Relaxed crystal structures

BaW2O7 (I4/mmm), relaxed in r2SCAN:
{"group": "I4/mmm", "cell": {"a": 3.871, "c": 17.513}, "sites": [["Ba", "2a", 0, 0, 0], ["W", "4e", 0, 0, 0.3684], ["O", "2b", 0, 0, 0.5], ["O", "4e", 0, 0, 0.272], ["O", "8g", 0, 0.5, 0.1163]]}

BaW2O7 (P21/c), relaxed in r2SCAN:
{"group": "P2_1/n", "cell": {"a": 5.464, "b": 5.203, "c": 20.207, "beta": 85.16}, "sites": [["Ba", "4e", 0.462, 0.2046, 0.0845], ["W", "4e", -0.0167, 0.6937, 0.0869], ["W", "4e", -0.0071, 1.067, 0.2516], ["O", "4e", 0.0288, 0.8786, 0.1622], ["O", "4e", 0.948, 0.3584, 0.0962], ["O", "4e", 0.2714, 0.7162, 0.0408], ["O", "4e", 0.7636, 0.82, 0.0366], ["O", "4e", -0.0459, 0.1377, 0.3373], ["O", "4e", 0.245, 0.2808, 0.2252], ["O", "4e", 0.7349, 0.2463, 0.2269]]}

BaW2O7 (P-1), relaxed in r2SCAN:
{"group": "P-1", "cell": {"a": 5.511, "b": 5.443, "c": 40.564, "alpha": 89.82, "beta": 87.76, "gamma": 90.99}, "sites": [["Ba", "2i", 0.2383, 0.4988, 0.0408], ["Ba", "2i", 0.216, -0.0031, 0.1208], ["Ba", "2i", 0.6949, -0.0044, 0.2034], ["Ba", "2i", 0.6743, 0.4588, 0.2832], ["W", "2i", 0.7388, -0.0012, 0.0399], ["W", "2i", 0.7153, 0.4968, 0.1218], ["W", "2i", 0.1901, 0.4955, 0.2009], ["W", "2i", 0.1852, 0.9438, 0.2876], ["W", "2i", 0.2799, 0.3186, 0.3654], ["W", "2i", 0.7833, 0.8306, 0.365], ["W", "2i", 0.2661, 0.1855, 0.4552], ["W", "2i", 0.765, 0.6831, 0.4547], ["O", "2i", 0.968, 0.8788, 0.0648], ["O", "2i", 0.4951, 0.1176, 0.0648], ["O", "2i", 0.8692, 0.2399, 0.015], ["O", "2i", 0.6225, 0.759, 0.015], ["O", "2i", 0.9606, 0.3799, 0.097], ["O", "2i", 0.4841, 0.6143, 0.097], ["O", "2i", 0.8268, 0.738, 0.1469], ["O", "2i", 0.5883, 0.2557, 0.147], ["O", "2i", 0.3092, 0.7481, 0.1771], ["O", "2i", 0.0867, 0.247, 0.1764], ["O", "2i", 0.4316, 0.4026, 0.2256], ["O", "2i", 0.9345, 0.5922, 0.2253], ["O", "2i", 0.2541, 0.1604, 0.3226], ["O", "2i", 0.1768, 0.6192, 0.2891], ["O", "2i", 0.473, 0.9785, 0.2667], ["O", "2i", 0.9819, 0.0726, 0.2599], ["O", "2i", 0.8422, 0.8637, 0.321], ["O", "2i", 0.5386, 0.5132, 0.3534], ["O", "2i", 1.045, 0.532, 0.3609], ["O", "2i", 0.0156, 1.0389, 0.3763], ["O", "2i", 0.5235, 0.016, 0.3702], ["O", "2i", 0.2981, 0.3252, 0.4104], ["O", "2i", 0.7541, 0.6815, 0.4095], ["O", "2i", 0.5137, 0.4806, 0.4627], ["O", "2i", 0.0075, 0.4797, 0.4593], ["O", "2i", 1.0203, -0.0184, 0.4474], ["O", "2i", 0.5105, 0.9823, 0.4505], ["O", "2i", 0.234, 0.1858, 0.5006]]}

BaW2O7 (P21/c), relaxed in r2SCAN:
{"group": "P2_1/c", "cell": {"a": 5.548, "b": 10.92, "c": 8.95, "beta": 87.77}, "sites": [["Ba", "4e", 0.2087, 0.8399, 0.4604], ["W", "4e", 0.8103, 0.9519, 0.1195], ["W", "4e", 0.3129, 0.1427, 0.2678], ["O", "4e", 0.1627, 0.9138, 0.9952], ["O", "4e", 0.0254, 0.0125, 0.257], ["O", "4e", 0.2877, 0.1423, 0.0496], ["O", "4e", 0.5296, 0.9776, 0.217], ["O", "4e", 0.8813, 0.7797, 0.2077], ["O", "4e", 0.3006, 0.0892, 0.4573], ["O", "4e", 0.5964, 0.2153, 0.269]]}

BaW2O7 (P21/c), relaxed in r2SCAN:
{"group": "P2_1/n", "cell": {"a": 5.657, "b": 11.919, "c": 8.718, "beta": 91.51}, "sites": [["Ba", "4e", 0.3241, 0.1201, 0.666], ["W", "4e", 0.8406, 0.1068, 0.9834], ["W", "4e", 0.3295, 0.1368, 0.2604], ["O", "4e", 0.13, 0.0157, 0.8886], ["O", "4e", 0.079, 0.1857, 0.0833], ["O", "4e", 0.3359, 0.9949, 0.1594], ["O", "4e", 0.5958, 0.1743, 0.0705], ["O", "4e", 0.8593, 0.2023, 0.7985], ["O", "4e", 0.567, 0.1, 0.3861], ["O", "4e", 0.1003, 0.1129, 0.3849]]}

BaW2O7 (P21/c), relaxed in r2SCAN:
{"group": "P2_1/c", "cell": {"a": 5.772, "b": 8.807, "c": 11.573, "beta": 68.96}, "sites": [["Ba", "4e", 0.397, 0.4763, 0.8463], ["W", "4e", 0.7136, 0.1243, 0.9583], ["W", "4e", 0.1055, 0.2659, 0.1523], ["O", "4e", 0.4263, 0.9887, 0.9062], ["O", "4e", -0.0798, 0.2312, 0.0083], ["O", "4e", 0.1024, 0.0446, 0.1333], ["O", "4e", 0.4443, 0.2568, 0.9982], ["O", "4e", 0.7983, 0.2209, 0.7794], ["O", "4e", 0.1181, 0.4568, 0.0977], ["O", "4e", 0.2894, 0.2758, 0.2438]]}

CaW2O7 (P21/c), no spin, relaxed in r2SCAN:
{"group": "P2_1/c", "cell": {"a": 5.693, "b": 9.008, "c": 10.392, "beta": 76.21}, "sites": [["Ca", "4e", 0.4791, 0.4304, 0.8117], ["W", "4e", 0.8323, 0.115, 0.9383], ["W", "4e", 0.2237, 0.2887, 0.1157], ["O", "4e", 0.2045, 0.9642, 0.901], ["O", "4e", 0.0791, 0.2407, -0.037], ["O", "4e", 0.2423, 0.0613, 0.1425], ["O", "4e", 0.5687, 0.2254, 0.9579], ["O", "4e", 0.952, 0.1846, 0.7431], ["O", "4e", 0.2701, 0.4694, 0.0464], ["O", "4e", 0.4441, 0.3028, 0.2123]]}

BaMo2O7 (P-1), no spin, relaxed in r2SCAN:
{"group": "P-1", "cell": {"a": 5.487, "b": 5.623, "c": 39.889, "alpha": 90.41, "beta": 91.12, "gamma": 88.86}, "sites": [["Ba", "2i", 0.2556, 0.5019, 0.0403], ["Ba", "2i", 0.2678, 0.0061, 0.1215], ["Ba", "2i", 0.7825, 0.0132, 0.2028], ["Ba", "2i", 0.7791, 0.4785, 0.2845], ["Mo", "2i", 0.7558, 0.0019, 0.0404], ["Mo", "2i", 0.7671, 0.5065, 0.1215], ["Mo", "2i", 0.271, 0.5125, 0.2018], ["Mo", "2i", 0.3019, 0.9799, 0.2873], ["Mo", "2i", 0.238, 0.3385, 0.3656], ["Mo", "2i", 0.748, 0.8592, 0.3659], ["Mo", "2i", 0.2426, 0.1677, 0.4553], ["Mo", "2i", 0.7454, 0.665, 0.4545], ["O", "2i", 0.9971, 0.8829, 0.0655], ["O", "2i", 0.5218, 0.1238, 0.0655], ["O", "2i", 0.8708, 0.2335, 0.0157], ["O", "2i", 0.6338, 0.7678, 0.0157], ["O", "2i", 1.0026, 0.3857, 0.0965], ["O", "2i", 0.5251, 0.624, 0.0964], ["O", "2i", 0.8848, 0.7421, 0.1463], ["O", "2i", 0.653, 0.2759, 0.1464], ["O", "2i", 0.3816, 0.7539, 0.1786], ["O", "2i", 0.1608, 0.2741, 0.1769], ["O", "2i", 0.5148, 0.4056, 0.2275], ["O", "2i", 1.0258, 0.6159, 0.2264], ["O", "2i", 0.3348, 0.2158, 0.3206], ["O", "2i", 0.1994, 0.7005, 0.297], ["O", "2i", 0.5525, 0.945, 0.2608], ["O", "2i", 1.0692, 0.1111, 0.2622], ["O", "2i", 0.6521, 0.8261, 0.3236], ["O", "2i", 0.4402, 0.5676, 0.3683], ["O", "2i", 0.9666, 0.4848, 0.3531], ["O", "2i", 0.0286, 0.9978, 0.3621], ["O", "2i", 0.5498, 0.0873, 0.3776], ["O", "2i", 0.1829, 0.2886, 0.4102], ["O", "2i", 0.7954, 0.7089, 0.4095], ["O", "2i", 0.507, 0.4693, 0.4528], ["O", "2i", -0.0059, 0.4809, 0.4636], ["O", "2i", 0.9954, -0.0168, 0.4569], ["O", "2i", 0.4785, 0.9702, 0.4464], ["O", "2i", 0.3037, 0.2155, 0.5005]]}

BaMo2O7 (P21/c), no spin, relaxed in r2SCAN:
{"group": "P2_1/c", "cell": {"a": 5.604, "b": 11.038, "c": 8.834, "beta": 88.46}, "sites": [["Ba", "4e", 0.208, 0.8423, 0.459], ["Mo", "4e", 0.804, 0.9579, 0.1214], ["Mo", "4e", 0.3055, 0.1491, 0.2684], ["O", "4e", 0.1722, 0.9131, 0.9933], ["O", "4e", 0.0214, 0.0107, 0.2594], ["O", "4e", 0.2791, 0.1405, 0.0508], ["O", "4e", 0.5319, 0.9748, 0.2199], ["O", "4e", 0.8891, 0.7792, 0.2086], ["O", "4e", 0.2987, 0.0898, 0.4556], ["O", "4e", 0.5874, 0.2161, 0.2687]]}

BaW2O7 (P21/c), relaxed in r2SCAN+rVV10:
{"group": "P2_1/c", "cell": {"a": 5.496, "b": 10.87, "c": 8.894, "beta": 87.63}, "sites": [["Ba", "4e", 0.207, 0.8397, 0.4596], ["W", "4e", 0.8089, 0.9514, 0.1198], ["W", "4e", 0.3135, 0.1423, 0.2694], ["O", "4e", 0.1641, 0.9139, 0.9963], ["O", "4e", 0.0234, 0.0141, 0.2585], ["O", "4e", 0.2902, 0.1433, 0.0492], ["O", "4e", 0.5248, 0.9767, 0.2187], ["O", "4e", 0.8831, 0.7803, 0.2083], ["O", "4e", 0.2998, 0.0904, 0.4609], ["O", "4e", 0.5999, 0.215, 0.2704]]}

BaW2O7 (C2/c), relaxed in r2SCAN:
{"group": "C2/c", "cell": {"a": 3.902, "b": 13.146, "c": 11.293, "beta": 90.17}, "sites": [["Ba", "4e", 0, 0.1045, 0.25], ["W", "8f", 0.051, 0.4015, 0.0878], ["O", "4e", 0, 0.4517, 0.25], ["O", "8f", 0.006, 0.4242, 0.5721], ["O", "8f", 0.0105, 0.0808, 0.5957], ["O", "8f", 0.0144, 0.2717, 0.1091]]}
